Relaxed structures from a DFT study of H2S adsorbed on bare amorphous InGaZnO4

They can include metastable forms and reference structures, such as a clean host or a free molecule. Learned potentials proposed many of the starting structures, and made any amorphous part.

A slab (Ga12H8In12O51SZn12), relaxed in r2SCAN+rVV10 with the first 49 atoms held:
96
Lattice="10.829 0 0 0.3179 10.7511 0 0 0 28" pbc="T T F"
H 6.159 1.301 5.038
H 9.985 6.903 5
O 6.706 1.677 5.732
H 1.831 8.44 5.737
O 10.09 6.826 5.95
H 6.772 5.285 6.134
O 8.868 9.608 6.05
O 2.513 8.651 6.381
H 3.297 10.146 6.561
Zn 3.717 7.121 6.902
Zn 6.086 3.032 7.03
O 6.423 4.947 6.963
O 2.601 5.678 7.016
In 7.698 0.346 7.124
Zn 0.766 6.134 7.088
Ga 9.493 8.29 7.071
O 3.888 10.652 7.162
O 5.386 7.717 7.442
O 4.489 2.702 8.114
O 0.259 7.92 8.051
O 1.716 3.176 8.243
Zn 1.709 9.127 8.236
Ga 4.83 9.322 8.173
O 7.258 2.042 8.269
In 2.622 1.39 8.402
H 9.552 5.044 8.396
O 10.501 5.272 8.447
O 8.415 7.617 8.45
O 6.345 10.305 8.376
In 3.377 4.463 8.578
In 6.727 6.307 8.645
O 9.246 10.389 8.787
O 0.994 0.127 8.881
O 3.435 8.629 9.243
In 5.629 1.426 9.6
O 8.09 4.944 9.619
O 4.987 5.459 9.582
Ga 10.218 0.599 9.681
O 9.913 2.411 9.734
Zn 8.079 2.971 9.749
In 10.23 7.105 9.838
In 7.68 9.351 9.783
In 0.573 3.853 9.89
O 3.678 0.929 10.12
O 2.184 5.177 10.183
Zn 4.381 7.154 10.381
O 6.287 7.765 10.385
O 6.467 2.804 10.964
Zn 2.419 8.977 10.968
O 6.563 0.069 11
O 0.614 8.416 10.979
O 10.434 5.525 11.191
O 8.839 8.285 11.176
Zn 5.7 4.562 11.294
O 1.508 2.468 11.418
Ga 8.695 5.009 11.422
O 9.986 0.291 11.535
Ga 2.925 1.265 11.795
O 3.215 7.308 11.906
Ga 7.109 7.534 12.139
Ga 10.212 9.245 12.065
In 2.362 5.387 12.224
O 7.156 5.675 12.165
O 9.02 3.419 12.295
O 2.864 10.26 12.296
In 10.662 2.052 12.629
O 4.258 4.57 12.603
In 6.391 1.181 12.668
O 4.346 1.684 12.901
O 5.752 8.369 13.218
Zn 3.874 8.484 13.328
O 8.303 7.902 13.575
O 1.204 4.718 13.811
O 6.531 2.898 13.935
Ga 4.69 3.29 13.852
O 10.694 9.589 13.854
O 1.365 1.507 14.026
Ga 8.271 3.393 14.024
Zn 1.885 10.417 14.016
O 7.457 10.631 14.202
Zn 8.998 0.096 14.377
O 9.373 1.937 14.368
Ga 6.882 8.909 14.6
O 2.51 8.729 14.674
O 8.842 4.968 14.805
Zn 0.816 8.042 14.805
Ga 8.561 6.838 15.068
In 1.94 3.094 15.23
Ga 10.724 5.054 15.154
O 3.897 3.314 15.441
O 10.422 6.863 15.462
O 7.36 7.822 16.004
S 4.91 10.075 15.998
O 0.477 3.877 16.354
H 4.732 9.011 16.8
H 5.886 10.59 16.768

A slab (Ga12H8In12O51SZn12), relaxed in r2SCAN+rVV10 with the first 49 atoms held:
96
Lattice="10.829 0 0 0.3179 10.7511 0 0 0 28" pbc="T T F"
H 6.159 1.301 5.038
H 9.985 6.903 5
O 6.706 1.677 5.732
H 1.831 8.44 5.737
O 10.09 6.826 5.95
H 6.772 5.285 6.134
O 8.868 9.608 6.05
O 2.513 8.651 6.381
H 3.297 10.146 6.561
Zn 3.717 7.121 6.902
Zn 6.086 3.032 7.03
O 6.423 4.947 6.963
O 2.601 5.678 7.016
In 7.698 0.346 7.124
Zn 0.766 6.134 7.088
Ga 9.493 8.29 7.071
O 3.888 10.652 7.162
O 5.386 7.717 7.442
O 4.489 2.702 8.114
O 0.259 7.92 8.051
O 1.716 3.176 8.243
Zn 1.709 9.127 8.236
Ga 4.83 9.322 8.173
O 7.258 2.042 8.269
In 2.622 1.39 8.402
H 9.552 5.044 8.396
O 10.501 5.272 8.447
O 8.415 7.617 8.45
O 6.345 10.305 8.376
In 3.377 4.463 8.578
In 6.727 6.307 8.645
O 9.246 10.389 8.787
O 0.994 0.127 8.881
O 3.435 8.629 9.243
In 5.629 1.426 9.6
O 8.09 4.944 9.619
O 4.987 5.459 9.582
Ga 10.218 0.599 9.681
O 9.913 2.411 9.734
Zn 8.079 2.971 9.749
In 10.23 7.105 9.838
In 7.68 9.351 9.783
In 0.573 3.853 9.89
O 3.678 0.929 10.12
O 2.184 5.177 10.183
Zn 4.381 7.154 10.381
O 6.287 7.765 10.385
O 6.467 2.804 10.964
Zn 2.419 8.977 10.968
O 6.564 0.069 11
O 0.614 8.416 10.98
O 10.434 5.525 11.191
O 8.84 8.285 11.176
Zn 5.7 4.561 11.295
O 1.508 2.468 11.418
Ga 8.695 5.009 11.421
O 9.987 0.291 11.535
Ga 2.925 1.266 11.795
O 3.215 7.308 11.907
Ga 7.109 7.534 12.138
Ga 10.212 9.245 12.065
In 2.363 5.387 12.224
O 7.156 5.675 12.165
O 9.021 3.42 12.296
O 2.865 10.26 12.296
In 10.662 2.051 12.629
O 4.258 4.571 12.604
In 6.391 1.18 12.669
O 4.346 1.685 12.9
O 5.752 8.368 13.218
Zn 3.874 8.487 13.327
O 8.304 7.901 13.574
O 1.206 4.718 13.811
O 6.532 2.898 13.934
Ga 4.691 3.291 13.852
O 10.694 9.589 13.854
O 1.366 1.508 14.025
Ga 8.272 3.392 14.024
Zn 1.886 10.419 14.016
O 7.454 10.63 14.206
Zn 8.995 0.095 14.378
O 9.373 1.935 14.367
Ga 6.881 8.906 14.602
O 2.515 8.734 14.677
O 8.843 4.967 14.807
Zn 0.82 8.045 14.806
Ga 8.565 6.838 15.066
In 1.942 3.095 15.23
Ga 10.726 5.054 15.154
O 3.898 3.313 15.441
O 10.426 6.863 15.459
O 7.367 7.82 16.005
S 4.926 10.028 16.05
O 0.479 3.878 16.355
H 4.729 8.921 16.787
H 5.922 10.464 16.842

A slab (Ga12H8In12O51SZn12), relaxed in r2SCAN+rVV10 with the first 49 atoms held:
96
Lattice="10.829 0 0 0.3179 10.7511 0 0 0 28" pbc="T T F"
H 6.159 1.301 5.038
H 9.985 6.903 5
O 6.706 1.677 5.732
H 1.831 8.44 5.737
O 10.09 6.826 5.95
H 6.772 5.285 6.134
O 8.868 9.608 6.05
O 2.513 8.651 6.381
H 3.297 10.146 6.561
Zn 3.717 7.121 6.902
Zn 6.086 3.032 7.03
O 6.423 4.947 6.963
O 2.601 5.678 7.016
In 7.698 0.346 7.124
Zn 0.766 6.134 7.088
Ga 9.493 8.29 7.071
O 3.888 10.652 7.162
O 5.386 7.717 7.442
O 4.489 2.702 8.114
O 0.259 7.92 8.051
O 1.716 3.176 8.243
Zn 1.709 9.127 8.236
Ga 4.83 9.322 8.173
O 7.258 2.042 8.269
In 2.622 1.39 8.402
H 9.552 5.044 8.396
O 10.501 5.272 8.447
O 8.415 7.617 8.45
O 6.345 10.305 8.376
In 3.377 4.463 8.578
In 6.727 6.307 8.645
O 9.246 10.389 8.787
O 0.994 0.127 8.881
O 3.435 8.629 9.243
In 5.629 1.426 9.6
O 8.09 4.944 9.619
O 4.987 5.459 9.582
Ga 10.218 0.599 9.681
O 9.913 2.411 9.734
Zn 8.079 2.971 9.749
In 10.23 7.105 9.838
In 7.68 9.351 9.783
In 0.573 3.853 9.89
O 3.678 0.929 10.12
O 2.184 5.177 10.183
Zn 4.381 7.154 10.381
O 6.287 7.765 10.385
O 6.467 2.804 10.964
Zn 2.419 8.977 10.968
O 0.599 8.457 10.912
O 6.559 0.058 11.021
O 10.43 5.536 11.196
O 8.808 8.287 11.226
Zn 5.69 4.55 11.289
O 1.502 2.451 11.413
Ga 8.702 4.989 11.417
O 9.964 0.304 11.501
Ga 2.933 1.261 11.809
O 3.237 7.317 11.926
Ga 7.089 7.498 12.097
Ga 10.231 9.274 12.056
In 2.37 5.398 12.23
O 7.16 5.658 12.171
O 9.029 3.412 12.298
O 2.881 10.249 12.29
In 10.654 1.996 12.633
O 4.267 4.576 12.605
In 6.458 1.211 12.671
O 4.387 1.685 12.884
O 5.741 8.364 13.272
Zn 3.806 8.456 13.429
O 8.265 7.816 13.609
Ga 4.709 3.285 13.845
O 1.229 4.678 13.798
O 10.677 9.608 13.792
O 6.559 2.921 13.933
O 1.395 1.482 13.996
Ga 8.312 3.373 14.035
Zn 1.838 10.369 13.969
O 7.539 10.69 14.275
O 9.391 1.927 14.367
Ga 7.027 8.989 14.409
O 2.493 8.765 14.777
Zn 9.13 0.114 14.873
O 8.904 4.93 14.851
Ga 8.709 6.758 14.998
In 1.972 3.048 15.202
Ga 10.844 5.071 15.184
Zn 0.684 8.463 15.32
O 3.92 3.326 15.434
O 10.472 6.858 15.496
O 7.418 7.85 15.957
O 0.556 3.867 16.374
S 10.242 9.864 16.822
H 7.478 8.113 16.881
H 10.766 0.124 17.098
